Relaxed crystal structures

Mn6SiB2 (Immm), relaxed in r2SCAN:
{"group": "Immm", "cell": {"a": 6.88, "b": 7.142, "c": 7.696}, "sites": [["Mn", "8l", 0, 0.2062, 0.2436], ["Mn", "8m", 0.3036, 0, 0.3215], ["Mn", "8n", 0.2864, 0.1948, 0], ["Si", "2a", 0, 0, 0], ["Si", "2c", 0.5, 0.5, 0], ["B", "4g", 0, 0.3728, 0], ["B", "4j", 0.5, 0, 0.117]]}
